Relaxed surfaces of CoNi (P4/mmm)

Miller indices refer to the conventional cell with roughly a = 2.5 Å, c = 3.5 Å. A slab's termination, or an adsorbate's site, needn't be the most stable one. Unless it was free, the lattice is the bulk crystal's, which may come from another functional.

A (201) slab (18 Co and 18 Ni atoms, net moment 47.5 μB), relaxed in r2SCAN:
36
Lattice="2.4296 0 0 0 15.2061 0 0 0 24.3799" pbc="T T F"
Co 0 15.142 7.132
Ni 1.215 13.107 7.621
Ni 1.215 5.517 7.671
Co 0 3.461 8.227
Co 0 11.023 8.222
Ni 1.215 1.353 8.671
Ni 1.215 8.918 8.743
Co 0 6.851 9.284
Co 0 14.421 9.309
Ni 1.215 4.75 9.904
Ni 1.215 12.325 9.903
Co 0 10.213 10.448
Co 0 2.626 10.468
Ni 1.215 0.541 11.025
Ni 1.215 8.131 11.043
Co 0 6.057 11.624
Co 0 13.654 11.624
Ni 1.215 3.955 12.19
Ni 1.215 11.558 12.19
Co 0 1.854 12.756
Co 0 9.463 12.756
Ni 1.215 14.986 13.337
Ni 1.215 7.37 13.355
Co 0 5.285 13.912
Co 0 12.904 13.932
Ni 1.215 3.161 14.476
Ni 1.215 10.792 14.477
Co 0 1.06 15.096
Co 0 8.696 15.071
Ni 1.215 14.199 15.636
Ni 1.215 6.557 15.709
Co 0 4.45 16.153
Co 0 12.094 16.158
Ni 1.215 2.394 16.709
Ni 1.215 10.01 16.759
Co 0 7.975 17.248
